Relaxed surfaces of PtSi2 (Cmce)

Miller indices refer to the conventional cell with roughly a = 11.3 Å, b = 5.8 Å, c = 5.8 Å. A slab's termination, or an adsorbate's site, needn't be the most stable one. Unless it was free, the lattice is the bulk crystal's, which may come from another functional.

A (111) slab (24 Pt and 48 Si atoms), relaxed in r2SCAN:
72
Lattice="8.1658 0 0 4.0843 11.8558 0 0 0 25.7239" pbc="T T F"
Si 7.968 0.494 6.955
Si 6.432 6.495 7.069
Si 4.057 10.113 7.992
Si 6.08 1.248 8.09
Si 6.264 4.256 8.058
Si 8.453 7.105 8.077
Si 8.187 10.03 8.105
Si 2.163 4.024 8.204
Pt 6.113 8.794 8.492
Pt 4.308 2.913 8.685
Pt 8.192 2.861 8.679
Pt 10.213 8.786 8.659
Pt 4.182 0.231 9.517
Pt 8.223 0.264 9.639
Pt 10.235 6.138 9.561
Si 2.148 1.777 9.695
Pt 6.217 6.234 9.733
Si 4.115 7.657 9.676
Si 6.184 10.818 9.826
Si 10.296 10.788 9.949
Si 8.196 4.845 9.987
Si 4.168 4.92 9.975
Si 7.165 8.268 10.659
Si 7.316 2.182 10.927
Si 4.949 2.172 10.971
Si 9.482 8.114 10.978
Si 1.999 5.462 11.905
Si 4.281 8.564 11.913
Si 4.269 11.372 11.907
Si 8.374 11.358 11.89
Si 2.066 2.538 11.994
Si 6.102 5.517 12.029
Pt 6.356 9.982 12.162
Pt 4.062 4.124 12.347
Pt 8.143 4.105 12.339
Pt 10.463 10.026 12.319
Pt 4.109 1.5 13.377
Pt 8.194 1.519 13.384
Pt 9.958 7.454 13.405
Pt 5.9 7.498 13.562
Si 2.069 0.108 13.695
Si 6.106 3.087 13.73
Si 6.172 0.163 13.819
Si 3.882 6.122 13.834
Si 7.986 6.108 13.817
Si 7.974 8.916 13.811
Si 10.939 9.366 14.746
Si 9.021 3.442 14.797
Si 3.222 3.452 14.753
Si 5.09 9.212 15.065
Si 4.003 0.704 15.748
Si 8.141 0.779 15.737
Si 10.125 6.692 15.775
Si 6.071 6.663 15.898
Si 6.024 3.847 16.029
Si 8.14 9.823 16.047
Pt 6.038 11.246 15.991
Pt 8.114 5.361 16.085
Pt 3.99 5.394 16.207
Pt 10.187 11.342 16.163
Pt 3.864 2.712 17.039
Pt 8.145 2.763 17.045
Pt 10.208 8.694 17.065
Pt 6.143 8.686 17.232
Si 6.009 1.601 17.52
Si 2.091 4.376 17.634
Si 4.069 7.45 17.619
Si 3.802 10.375 17.647
Si 1.907 1.368 17.665
Si 8.199 7.367 17.731
Si 5.824 10.985 18.655
Si 8.369 5.131 18.769

A (111) slab (12 Pt and 24 Si atoms), relaxed in r2SCAN with the first 12 atoms held:
36
Lattice="6.2698 0 0 -2.6597 7.7206 0 0 0 24.7801" pbc="T T F"
Si 2.67 3.973 10.948
Si 1.891 6.238 10.943
Si 0.487 0.151 11.887
Si -0.866 4.041 11.92
Si 3.221 1.109 12.07
Pt 1.047 2.522 12.384
Pt -0.282 6.382 12.384
Pt 3.513 3.372 13.34
Pt 2.183 7.232 13.34
Si 1.34 4.785 13.654
Si 5.427 1.853 13.804
Si 4.074 5.743 13.837
Si 4.593 4.457 6.721
Si 3.737 7.093 6.811
Si 0.373 4.53 8.024
Si 1.866 0.58 8.052
Si 3.038 5.34 8.347
Pt 2.218 2.974 8.649
Pt 1.048 6.799 8.71
Pt 4.754 3.83 9.594
Pt 3.527 7.646 9.571
Si 3.983 1.385 9.738
Si 0.359 2.297 9.945
Si -0.858 6.16 9.98
Si 1.936 1.902 14.733
Si 0.03 7.397 14.751
Si 2.846 7.465 15.733
Si 4.291 3.637 15.752
Si 0.629 4.533 15.977
Pt -0.166 2.039 16.129
Pt -1.57 6.009 16.152
Pt 2.353 2.914 16.918
Pt 0.947 6.847 16.968
Si 1.623 0.576 17.364
Si 4.164 1.43 17.54
Si 2.711 5.244 17.525

A (311) slab (16 Pt and 32 Si atoms), relaxed in r2SCAN with the first 24 atoms held:
48
Lattice="8.1658 0 0 -2.0394 8.2753 0 0 0 24.0683" pbc="T T F"
Si 2.039 6.861 9.856
Si 2.058 2.606 9.963
Si 6.105 2.579 9.987
Pt 2.039 0.144 10.316
Pt 6.122 0.144 10.316
Si -0.845 5.973 10.663
Si 4.926 5.976 10.66
Pt -0.001 3.53 11.006
Pt 4.082 3.53 11.006
Si 0.016 1.095 11.336
Si 4.063 1.068 11.36
Si 2.043 5.088 11.467
Si 6.12 3.839 12.602
Si -0.018 7.833 12.733
Si 4.1 7.859 12.709
Pt -0.001 5.398 13.062
Pt 4.082 5.398 13.062
Si 0.842 2.955 13.406
Si 3.237 2.951 13.409
Pt -0.003 0.508 13.752
Pt 4.08 0.508 13.752
Si 2.058 6.348 14.082
Si 6.105 6.322 14.105
Si 6.124 2.067 14.212
Si -0.001 1.812 7.196
Si 6.119 5.485 7.211
Si 2.027 5.507 7.379
Pt 6.175 3.033 7.68
Pt 1.973 3.052 7.682
Si 2.858 0.732 7.894
Si 5.302 0.715 7.886
Pt -0.028 6.6 8.276
Pt 4.097 6.553 8.303
Si 4.094 4.071 8.431
Si 6.105 7.997 8.354
Si -0.035 4.179 8.577
Si 0.032 4.749 15.491
Si 4.069 4.857 15.638
Si 2.058 0.931 15.715
Pt 0.025 2.328 15.793
Pt 4.066 2.375 15.765
Si 2.861 8.213 16.182
Si 5.305 8.196 16.175
Pt 1.988 5.895 16.388
Pt 6.19 5.876 16.386
Si 6.136 3.42 16.69
Si 2.044 3.442 16.857
Si -0.002 7.116 16.872

A (110) slab (8 Pt and 16 Si atoms), relaxed in r2SCAN:
24
Lattice="5.7732 0 0 0 6.2698 0 0 0 23.4099" pbc="T T F"
Si 1.802 3.605 7.061
Pt 0.145 1.872 7.471
Si 1.701 6.263 7.665
Si 4.207 0.112 7.78
Si 3.831 2.88 8.137
Pt 5.707 4.545 8.539
Si 0.927 2.592 9.689
Pt 2.9 1.05 9.753
Si 4.261 5.304 10.348
Si 1.442 5.334 10.375
Si 4.886 1.852 11.049
Pt 2.83 3.452 11.254
Pt 5.717 6.048 12.156
Si 2 1.378 12.361
Si 4.329 4.167 13.035
Si 1.374 4.196 13.062
Si 3.814 0.639 13.721
Pt 0.013 2.18 13.657
Pt 2.821 4.956 14.871
Si 0.945 0.35 15.273
Si 1.321 3.118 15.63
Si 4.588 3.238 15.745
Pt 3.031 1.358 15.939
Si 4.689 5.895 16.349
